Relaxed structures: In0.875Ga0.125As/Al0.375Ga0.625As0.0625Sb0.9375 on InP(001)

Each layer is strained to the substrate's lattice, and an alloy is one quasirandom cell.

A superlattice of the two layers (Al11As26Ga16In21Sb22), relaxed in r2SCAN:
96
Lattice="8.3226 0 0 0 8.3226 0 0 0 37.4636" pbc="T T T"
Ga 4.164 4.229 0.677
In 4.161 8.239 0.675
In 0 4.163 0.775
In -0.001 8.317 0.761
As 2.203 4.171 2.198
As 6.12 4.181 2.188
As 2.104 -0.001 2.288
As 6.217 8.312 2.278
In 2.124 2.105 3.84
In 6.2 2.105 3.8
In 2.099 6.224 3.826
In 6.222 6.223 3.825
As 4.185 2.083 5.449
As 8.301 2.092 5.375
As 4.163 6.243 5.411
As 8.319 6.232 5.376
In 4.187 4.183 6.994
In 8.295 4.171 6.968
In 4.185 8.304 6.996
In 8.294 8.312 6.973
As 2.083 0.005 8.527
As 2.075 4.159 8.502
As 6.246 4.257 8.603
As 6.232 8.224 8.627
In 2.105 2.098 10.086
In 6.224 2.094 10.085
In 2.098 6.228 10.079
Ga 6.226 6.223 10.086
As 8.226 6.243 11.513
As 0.003 2.075 11.61
As 4.257 6.152 11.603
As 4.165 2.175 11.696
Ga 4.185 4.181 13.12
In 8.306 4.185 13.123
In 4.182 8.303 13.133
In 8.302 8.295 13.132
As 2.18 4.186 14.571
As 6.148 4.163 14.612
As 6.244 0.004 14.721
As 2.08 8.308 14.679
In 2.094 2.115 16.197
In 6.232 2.115 16.245
In 2.109 6.216 16.227
In 6.217 6.215 16.233
As 0.012 2.103 17.831
As 4.151 2.094 17.828
As 0.001 6.224 17.797
As 4.163 6.234 17.845
Al 4.16 0.007 19.158
Al 0.002 4.187 19.18
Ga 4.163 4.159 19.199
Al -0.001 8.302 19.153
Sb 2.092 4.194 20.776
Sb 6.232 4.183 20.785
Sb 2.087 8.294 20.761
Sb 6.232 8.304 20.771
Al 2.082 2.079 22.308
Ga 6.239 2.08 22.319
Al 2.192 6.247 22.419
Ga 6.145 6.246 22.405
Sb 4.166 2.08 23.897
Sb 8.318 2.087 23.894
As 4.169 6.247 23.905
Sb 8.317 6.236 23.892
Ga 4.166 4.254 25.386
Ga 4.166 8.234 25.392
Ga 8.315 4.165 25.47
Al 8.314 8.32 25.474
Sb 2.096 4.18 27.006
Sb 6.223 4.179 27.015
Sb 2.106 8.305 27.017
Sb 6.213 8.306 27.026
Ga 2.096 2.083 28.578
Ga 6.221 2.084 28.582
Ga 2.082 6.24 28.606
Ga 6.239 6.24 28.607
Sb 4.16 2.083 30.173
Sb 8.319 2.068 30.173
Sb 4.163 6.237 30.175
Sb 8.32 6.255 30.175
Ga 4.166 4.159 31.744
Al 8.319 4.175 31.766
Al 4.163 8.321 31.763
Al 8.318 8.307 31.818
Sb 2.104 4.19 33.335
Sb 6.218 4.181 33.354
Sb 2.116 8.286 33.392
Sb 6.203 8.294 33.41
Al 2.105 2.1 34.905
Ga 6.216 2.099 34.921
Al 2.221 6.211 35.026
Ga 6.119 6.21 35.023
Sb 8.32 2.084 36.437
Sb 0.001 6.232 36.435
Sb 4.163 2.164 36.525
As 4.165 6.141 36.549
